Relaxed structures: Fd-3m Pd13Te3(100) on F-43m BeTe(100)

2 cells of Pd13Te3(100) on 10 of BeTe(100), with [010] along [02-1]; the film is strained by −1.0% and −1.0% in the plane and +1.9% along its normal. The learned potential PET-MAD placed the film on the substrate, for up to three pairs of terminations. DFT then relaxed up to 6 Å on each side of the interface, with the rest of the substrate held and the rest of the film rigid, and the same atoms of each slab alone.

The interface (70 Be, 104 Pd and 94 Te atoms), relaxed in r2SCAN+rVV10:
268
Lattice="-3.9915 11.9745 0 -11.9745 -3.9915 0 0 0 44.8" pbc="T T F"
Te -5.982 -0.202 6.681
Te -9.977 0.2 6.683
Te -1.994 0.2 6.683
Te -9.974 3.789 6.681
Te -1.991 3.789 6.681
Te -13.968 4.192 6.683
Te -5.985 4.192 6.683
Te -13.965 7.781 6.681
Te -5.982 7.781 6.681
Te -9.977 8.183 6.683
Be -9.898 -1.996 6.926
Be -13.89 1.995 6.926
Be -5.907 1.995 6.926
Be -9.898 5.987 6.926
Be -5.907 9.978 6.926
Be -11.971 -3.981 8.146
Be -11.971 -0.008 8.148
Be -7.98 0.01 8.146
Be -3.988 -0.008 8.148
Be -11.971 4.002 8.146
Be -7.979 3.984 8.148
Be -3.988 4.002 8.146
Be -11.971 7.975 8.148
Be -7.98 7.993 8.146
Be -3.988 7.975 8.148
Te -11.96 -1.996 9.604
Te -7.998 -1.993 9.595
Te -11.989 1.998 9.595
Te -7.968 1.995 9.604
Te -4.006 1.998 9.595
Te -11.96 5.987 9.604
Te -7.998 5.99 9.595
Te -3.977 5.987 9.604
Te -7.968 9.978 9.604
Te -4.006 9.981 9.595
Be -9.979 -1.996 11.001
Be -5.987 -1.996 11.001
Be -9.979 1.996 11.001
Be -5.987 1.996 11.001
Be -1.996 1.996 11.001
Be -13.97 5.987 11.001
Be -9.979 5.987 11.001
Be -5.987 5.987 11.001
Be -1.996 5.987 11.001
Be -5.987 9.979 11.001
Te -9.979 0 12.413
Te -5.987 0 12.413
Te -1.996 0 12.413
Te -13.97 3.991 12.413
Te -9.979 3.991 12.413
Te -5.987 3.991 12.413
Te -1.996 3.991 12.413
Te -13.97 7.983 12.413
Te -9.979 7.983 12.413
Te -5.987 7.983 12.413
Be -11.975 0 13.824
Be -7.983 0 13.824
Be -3.991 0 13.824
Be 0 0 13.824
Be -11.975 3.991 13.824
Be -7.983 3.991 13.824
Be -3.991 3.991 13.824
Be -11.975 7.983 13.824
Be -7.983 7.983 13.824
Be -3.991 7.983 13.824
Te -11.975 -1.996 15.235
Te -7.983 -1.996 15.235
Te -11.975 1.996 15.235
Te -7.983 1.996 15.235
Te -3.991 1.996 15.235
Te -11.975 5.987 15.235
Te -7.983 5.987 15.235
Te -3.991 5.987 15.235
Te -7.983 9.979 15.235
Te -3.991 9.979 15.235
Be -9.979 -1.996 16.646
Be -5.987 -1.996 16.646
Be -9.979 1.996 16.646
Be -5.987 1.996 16.646
Be -1.996 1.996 16.646
Be -13.97 5.987 16.646
Be -9.979 5.987 16.646
Be -5.987 5.987 16.646
Be -1.996 5.987 16.646
Be -5.987 9.979 16.646
Te -9.979 0 18.057
Te -5.987 0 18.057
Te -1.996 0 18.057
Te -13.97 3.991 18.057
Te -9.979 3.991 18.057
Te -5.987 3.991 18.057
Te -1.996 3.991 18.057
Te -13.97 7.983 18.057
Te -9.979 7.983 18.057
Te -5.987 7.983 18.057
Be -3.986 3.993 19.446
Be -11.98 -3.962 19.452
Be -7.997 0.008 19.475
Be -3.991 -0.019 19.455
Be -11.972 0.056 19.46
Be -11.978 3.996 19.453
Be -7.987 3.969 19.469
Be -7.971 7.927 19.473
Be -11.978 7.99 19.456
Be -4.006 7.995 19.456
Te -11.95 -1.938 20.826
Te -4.021 1.988 20.829
Te -11.994 5.985 20.831
Te -7.983 -1.992 20.87
Te -12.001 2.047 20.92
Te -8.068 1.993 20.911
Te -7.94 5.923 20.909
Te -3.985 5.994 20.854
Te -7.984 9.933 20.858
Te -4.041 10.005 20.862
Be -6.052 1.944 22.235
Be -1.976 2.116 22.168
Be -9.989 5.938 22.23
Be -14.007 6.023 22.211
Be -9.988 -1.917 22.272
Be -14.008 2.161 22.327
Be -5.909 5.844 22.339
Be -9.967 9.899 22.266
Be -6.034 9.982 22.3
Be -10.062 2.037 22.4
Te -1.984 0.144 23.548
Te -5.923 -0.056 23.593
Te -2.168 4.092 23.563
Te -10.058 7.879 23.605
Te -13.982 8.034 23.643
Te -14.084 4.201 23.75
Te -5.911 7.872 23.668
Te -9.97 -0.003 23.794
Te -5.863 3.762 23.808
Te -10.131 4.075 23.821
Be -4.006 0.7 24.841
Be -12.238 0.149 24.945
Be -12.015 7.13 24.938
Be -7.806 4.662 25.031
Pd -8.008 6.863 25.002
Pd -11.391 -1.823 25.222
Pd -4.036 11.383 25.193
Pd -7.851 -0.094 25.437
Pd -12.13 4.909 25.391
Pd -4.041 8.46 25.595
Pd -4.62 2.511 25.973
Pd -7.319 2.724 25.954
Be -5.906 7.099 26.067
Pd -13.011 8.939 26.081
Pd -2.26 3.805 26.219
Pd -2.163 0.98 26.252
Pd -9.572 4.694 26.432
Te -6.074 10.09 26.526
Te -6.576 -2.135 26.614
Pd -4.474 -0.61 26.6
Te -13.24 2.472 26.65
Pd -13.987 6.348 26.726
Pd -4.078 5.914 26.938
Pd -11.022 7.145 27.014
Pd -11.694 0.217 27.097
Pd -6.883 5.384 27.114
Pd -8.277 8.316 27.23
Te -9.152 1.22 27.303
Pd -11.507 -3.1 27.558
Pd -6.938 0.031 28.247
Pd -5.721 7.792 28.188
Pd -9.715 -1.106 28.314
Pd -2.828 8.069 28.257
Pd -4.28 10.44 28.293
Pd -4.104 1.332 28.412
Te -1.435 2.399 28.375
Pd -12.15 5.052 28.411
Pd -11.124 2.511 28.48
Pd -8.135 3.222 28.503
Te -5.053 4.015 28.507
Te -9.065 6.095 28.556
Te -13.122 8.077 28.635
Pd -1.972 5.255 28.823
Pd -7.088 10.264 28.887
Pd -9.987 9.38 29.081
Pd -4.28 6.182 30.044
Pd -11.078 7.082 30.037
Te -4.996 -0.446 30.107
Pd -11.836 -0.047 30.05
Pd -1.805 0.324 30.105
Pd -14.189 6.244 30.128
Pd -9.059 1.149 30.218
Pd -6.174 2.278 30.165
Pd -3.119 3.209 30.182
Te -13.028 3.311 30.195
Pd -6.984 5.174 30.198
Pd -7.925 7.941 30.18
Pd -11.037 -2.82 30.319
Pd -8.195 -1.843 30.328
Pd -9.928 4.25 30.276
Pd -5.021 9.118 30.46
Pd -6.892 0.108 31.686
Pd -11.224 2.261 31.686
Pd -2.9 8.091 31.686
Pd -7.233 10.244 31.686
Te -10.055 -0.811 31.817
Pd -4.068 1.184 31.818
Te -8.059 3.181 31.817
Pd -12.051 5.175 31.818
Pd -2.072 5.175 31.817
Te -6.063 7.172 31.817
Pd -10.056 9.166 31.817
Te -4.067 11.164 31.817
Pd -1.245 2.261 31.948
Pd -4.895 4.098 31.949
Pd -9.228 6.252 31.948
Pd -12.878 8.09 31.949
Pd -11.059 -2.809 33.212
Pd -7.068 5.174 33.212
Pd -9.058 1.168 33.387
Te -3.076 3.179 33.384
Te -11.059 7.17 33.384
Pd -5.066 9.151 33.387
Pd -8.171 -1.608 33.452
Pd -5.018 -0.817 33.548
Pd -1.95 -0.044 33.524
Pd -11.845 0.207 33.464
Pd -6.288 2.178 33.489
Pd -13.001 3.175 33.548
Pd -9.933 3.948 33.524
Pd -14.271 6.17 33.489
Pd -4.179 6.375 33.452
Pd -7.854 8.19 33.464
Pd -3.971 1.348 34.862
Pd -1.159 2.23 34.934
Pd -4.981 4.175 34.897
Pd -2.167 5.056 34.856
Pd -11.954 5.34 34.862
Pd -9.142 6.222 34.934
Pd -12.964 8.166 34.897
Pd -10.15 9.048 34.856
Te -7.006 0.16 35.04
Te -3.015 8.143 35.04
Te -11.041 2.096 35.137
Te -7.049 10.079 35.137
Pd -10.308 -1.365 35.339
Pd -6.316 6.618 35.339
Pd -7.699 3.788 35.459
Pd -15.682 7.779 35.459
Pd -8.844 1.418 36.368
Pd -4.852 9.401 36.368
Pd -7.847 -1.722 36.548
Pd -3.856 6.261 36.548
Pd -5.034 -0.812 36.561
Pd -2.139 0.241 36.636
Pd -12.337 0.286 36.646
Pd -5.992 2.017 36.598
Pd -13.017 3.179 36.561
Pd -10.122 4.233 36.636
Pd -13.975 6.008 36.598
Pd -8.345 8.269 36.646
Pd -3.202 3.299 36.784
Pd -11.185 7.291 36.784
Te -11.96 -2.248 37.307
Te -7.968 5.735 37.307
Pd -5.688 4.549 37.471
Pd -13.671 8.541 37.471
Pd -9.987 -0.565 37.91
Pd -5.995 7.418 37.91
Pd -10.906 2.069 38.033
Pd -6.914 10.053 38.033
Te -4.055 1.208 38.14
Te -12.038 5.199 38.14

The strained slab of Fd-3m Pd13Te3(100) alone (104 Pd and 24 Te atoms), relaxed in r2SCAN+rVV10:
128
Lattice="-3.9915 11.9745 0 -11.9745 -3.9915 0 0 0 25.92" pbc="T T F"
Te -2.14 5.26 6.631
Te -10.123 9.252 6.632
Pd -0.951 2.129 6.808
Pd -8.933 6.121 6.809
Pd -7.988 3.504 6.934
Pd -3.995 11.488 6.934
Pd -7.727 0.584 7.318
Pd -3.736 8.566 7.317
Te -9.966 1.805 7.478
Te -5.973 9.789 7.48
Pd -5.247 -0.674 8.017
Pd -13.231 3.317 8.017
Pd -2.492 0.304 8.068
Pd -12.144 0.371 8.082
Pd -10.477 4.295 8.064
Pd -8.152 8.355 8.083
Pd -8.016 -1.922 8.216
Pd -5.87 2.259 8.226
Pd -3.077 3.237 8.197
Pd -4.024 6.061 8.216
Pd -13.852 6.249 8.225
Pd -11.06 7.229 8.197
Pd -10.821 -2.496 8.398
Pd -6.828 5.486 8.398
Pd -9.772 -0.168 9.36
Pd -5.78 7.814 9.36
Pd -8.352 2.726 9.481
Pd -4.359 10.71 9.482
Te -1.104 2.093 9.571
Te -9.087 6.083 9.57
Te -5.051 4.15 9.721
Te -13.036 8.141 9.72
Pd -7.023 0.217 9.888
Pd -11.171 2.272 9.872
Pd -1.997 5.353 9.917
Pd -3.031 8.2 9.888
Pd -9.981 9.345 9.917
Pd -7.178 10.255 9.873
Pd -4.185 1.093 9.953
Pd -12.167 5.084 9.953
Pd -11.987 -0.048 11.229
Pd -3.054 3.204 11.216
Pd -11.037 7.196 11.215
Pd -7.996 7.934 11.229
Pd -11.091 -2.798 11.349
Pd -8.324 -1.8 11.274
Pd -1.901 0.258 11.331
Pd -6.22 2.404 11.333
Pd -9.884 4.249 11.331
Pd -7.099 5.185 11.35
Pd -4.332 6.184 11.275
Pd -14.202 6.395 11.334
Te -5.129 -0.781 11.396
Te -13.112 3.21 11.396
Pd -9.088 1.22 11.569
Pd -5.096 9.203 11.568
Pd -6.932 0.135 12.833
Pd -11.265 2.288 12.834
Pd -2.941 8.118 12.833
Pd -7.273 10.271 12.834
Te -10.095 -0.785 12.964
Pd -4.108 1.211 12.965
Te -8.099 3.207 12.965
Pd -12.091 5.202 12.965
Pd -2.113 5.201 12.964
Te -6.104 7.198 12.964
Pd -10.096 9.193 12.964
Te -4.108 11.19 12.965
Pd -1.286 2.288 13.096
Pd -4.936 4.125 13.097
Pd -9.269 6.279 13.096
Pd -12.919 8.117 13.097
Pd -11.1 -2.782 14.359
Pd -7.108 5.201 14.359
Pd -9.099 1.195 14.534
Te -3.116 3.206 14.532
Te -11.099 7.197 14.532
Pd -5.107 9.178 14.534
Pd -8.212 -1.581 14.6
Pd -11.886 0.234 14.611
Pd -6.328 2.205 14.636
Pd -14.311 6.197 14.636
Pd -4.22 6.402 14.6
Pd -7.895 8.217 14.611
Pd -5.058 -0.79 14.696
Pd -1.991 -0.017 14.671
Pd -13.041 3.202 14.696
Pd -9.974 3.975 14.671
Pd -4.012 1.375 16.01
Pd -5.022 4.202 16.045
Pd -2.208 5.083 16.004
Pd -11.995 5.367 16.01
Pd -13.005 8.193 16.045
Pd -10.191 9.075 16.004
Pd -1.2 2.257 16.081
Pd -9.182 6.249 16.081
Te -7.047 0.187 16.187
Te -3.055 8.17 16.187
Te -11.081 2.122 16.285
Te -7.09 10.105 16.285
Pd -10.349 -1.338 16.487
Pd -6.357 6.645 16.487
Pd -7.74 3.815 16.607
Pd -15.723 7.806 16.607
Pd -8.884 1.444 17.516
Pd -4.893 9.427 17.516
Pd -7.888 -1.695 17.696
Pd -5.074 -0.785 17.709
Pd -6.032 2.044 17.746
Pd -13.057 3.206 17.709
Pd -14.015 6.035 17.746
Pd -3.897 6.288 17.696
Pd -12.377 0.313 17.794
Pd -2.18 0.268 17.784
Pd -10.163 4.26 17.784
Pd -8.386 8.296 17.794
Pd -3.243 3.326 17.932
Pd -11.226 7.318 17.932
Te -12 -2.221 18.454
Te -8.009 5.762 18.454
Pd -5.728 4.576 18.618
Pd -13.711 8.568 18.618
Pd -10.027 -0.538 19.058
Pd -6.036 7.445 19.058
Pd -10.946 2.096 19.181
Pd -6.955 10.079 19.181
Te -4.096 1.235 19.288
Te -12.079 5.226 19.288
